Relaxed crystal structures

Lu8ZnAl4O18 (P21), no spin, relaxed in r2SCAN:
{"group": "P2_1", "cell": {"a": 7.289, "b": 10.262, "c": 11.266, "beta": 109.22}, "sites": [["Lu", "2a", 0.0216, 0.1012, 0.0343], ["Lu", "2a", 0.9752, 0.9022, 0.4581], ["Lu", "2a", 0.1807, 0.6167, 0.344], ["Lu", "2a", 0.8445, 0.3776, 0.1685], ["Lu", "2a", 0.3279, 0.1294, 0.688], ["Lu", "2a", 0.6394, 0.8738, 0.8134], ["Lu", "2a", 0.4931, 0.6198, 0.9746], ["Lu", "2a", 0.5293, 0.3806, 0.5204], ["Al", "2a", 0.2216, 0.1691, 0.3785], ["Al", "2a", 0.7915, 0.8246, 0.1306], ["Al", "2a", 0.3372, 0.6613, 0.6332], ["Al", "2a", 0.6532, 0.3304, 0.857], ["O", "2a", 0.056, 0.2108, 0.2275], ["O", "2a", 0.9332, 0.7591, 0.2732], ["O", "2a", 0.0831, 0.4991, 0.1467], ["O", "2a", 0.9243, 0.4895, 0.3511], ["O", "2a", 0.2082, 0.746, 0.0063], ["O", "2a", 0.7881, 0.2632, 0.4938], ["O", "2a", 0.2228, 0.0062, 0.4146], ["O", "2a", 0.7919, 0.9897, 0.0858], ["O", "2a", 0.2299, 0.2437, 0.012], ["O", "2a", 0.7652, 0.7545, 0.4828], ["O", "2a", 0.3149, 0.5192, 0.537], ["O", "2a", 0.6925, 0.4939, 0.9045], ["O", "2a", 0.3705, 0.7329, 0.7946], ["O", "2a", 0.6334, 0.2714, 0.7071], ["O", "2a", 0.4289, 0.2328, 0.353], ["O", "2a", 0.5693, 0.7665, 0.138], ["O", "2a", 0.4524, 0.5035, 0.3436], ["O", "2a", 0.5756, 0.4938, 0.1364], ["Zn", "2a", 0.1324, 0.5722, 0.745]]}
